Relaxed surfaces of MnTi4Cu3Cd2 (P4mm)

Miller indices refer to the conventional cell with roughly a = 3.0 Å, c = 16.8 Å. A slab's termination, or an adsorbate's site, needn't be the most stable one. Unless it was free, the lattice is the bulk crystal's, which may come from another functional.

A (001) slab with H added as an adsorbate (Cd8Cu12HMn4Ti16), relaxed in r2SCAN with the first 20 atoms held:
41
Lattice="6.0499 0 0 0 6.0499 0 0 0 29.0565" pbc="T T F"
Cd 0 0 5.996
Cd 3.025 0 5.996
Cd 0 3.025 5.996
Cd 3.025 3.025 5.996
Cu 1.512 1.512 7.723
Cu 4.537 1.512 7.723
Cu 1.512 4.537 7.723
Cu 4.537 4.537 7.723
Ti 0 0 9.357
Ti 3.025 0 9.357
Ti 0 3.025 9.357
Ti 3.025 3.025 9.357
Ti 1.512 1.512 11.175
Ti 4.537 1.512 11.175
Ti 1.512 4.537 11.175
Ti 4.537 4.537 11.175
Cu 0 0 12.831
Cu 3.025 0 12.831
Cu 0 3.025 12.831
Cu 3.025 3.025 12.831
Ti 1.512 1.513 14.417
Ti 4.537 1.512 14.422
Ti 1.512 4.537 14.417
Ti 4.537 4.538 14.422
Mn 0 0 15.822
Mn 3.025 0 15.822
Mn 3.026 3.025 15.838
Mn 6.049 3.025 15.838
Ti 1.512 1.499 17.219
Ti 4.537 1.522 17.224
Ti 4.537 4.528 17.224
Ti 1.512 4.55 17.219
Cu 0.038 0 18.734
Cu 2.987 0 18.734
Cu 0.088 3.025 18.814
Cu 2.937 3.025 18.814
Cd 4.537 1.532 20.345
Cd 4.537 4.518 20.345
Cd 1.512 1.498 20.55
Cd 1.512 4.552 20.55
H 1.512 0 21.766

A (001) slab with H added as an adsorbate (Cd8Cu12HMn4Ti16), relaxed in r2SCAN with the first 20 atoms held:
41
Lattice="6.0499 0 0 0 6.0499 0 0 0 29.0565" pbc="T T F"
Cd 1.512 1.512 6.071
Cd 4.537 1.512 6.071
Cd 1.512 4.537 6.071
Cd 4.537 4.537 6.071
Cu 0 0 7.753
Cu 3.025 0 7.753
Cu 0 3.025 7.753
Cu 3.025 3.025 7.753
Ti 1.512 1.512 9.336
Ti 4.537 1.512 9.336
Ti 1.512 4.537 9.336
Ti 4.537 4.537 9.336
Mn 0 0 10.724
Mn 3.025 0 10.724
Mn 0 3.025 10.724
Mn 3.025 3.025 10.724
Ti 1.512 1.512 12.138
Ti 4.537 1.512 12.138
Ti 1.512 4.537 12.138
Ti 4.537 4.537 12.138
Cu 0.005 0 13.749
Cu 3.02 0 13.749
Cu 0.014 3.025 13.728
Cu 3.011 3.025 13.728
Ti 4.537 1.53 15.342
Ti 4.537 4.52 15.342
Ti 1.512 1.527 15.374
Ti 1.512 4.523 15.374
Ti 3.037 0 17.164
Ti 6.038 0 17.164
Ti 3.045 3.025 17.186
Ti 6.03 3.025 17.186
Cu 1.512 1.464 18.711
Cu 1.512 4.586 18.711
Cu 4.537 1.405 18.832
Cu 4.537 4.645 18.832
Cd 3.046 3.025 20.381
Cd 6.029 3.025 20.381
Cd 3.04 0 20.613
Cd 6.035 0 20.613
H 1.512 0 21.751

A (001) slab with H added as an adsorbate (Cd8Cu12HMn4Ti16), relaxed in r2SCAN with the first 20 atoms held:
41
Lattice="6.0499 0 0 0 6.0499 0 0 0 29.0565" pbc="T T F"
Cd 0 0 5.996
Cd 3.025 0 5.996
Cd 0 3.025 5.996
Cd 3.025 3.025 5.996
Cu 1.512 1.512 7.723
Cu 4.537 1.512 7.723
Cu 1.512 4.537 7.723
Cu 4.537 4.537 7.723
Ti 0 0 9.357
Ti 3.025 0 9.357
Ti 0 3.025 9.357
Ti 3.025 3.025 9.357
Ti 1.512 1.512 11.175
Ti 4.537 1.512 11.175
Ti 1.512 4.537 11.175
Ti 4.537 4.537 11.175
Cu 0 0 12.831
Cu 3.025 0 12.831
Cu 0 3.025 12.831
Cu 3.025 3.025 12.831
Ti 1.512 1.512 14.43
Ti 4.537 1.512 14.421
Ti 1.512 4.537 14.421
Ti 4.537 4.537 14.412
Mn 0.002 0.002 15.83
Mn 3.023 0.002 15.83
Mn 0.002 3.023 15.83
Mn 3.023 3.023 15.83
Ti 4.537 1.512 17.221
Ti 1.512 4.537 17.221
Ti 4.537 4.537 17.197
Ti 1.512 1.512 17.25
Cu 0.039 0.039 18.766
Cu 2.986 0.039 18.766
Cu 0.039 2.986 18.766
Cu 2.986 2.986 18.766
Cd 4.537 4.537 20.336
Cd 4.537 1.512 20.391
Cd 1.512 4.537 20.391
Cd 1.512 1.512 20.578
H 1.512 1.512 22.302
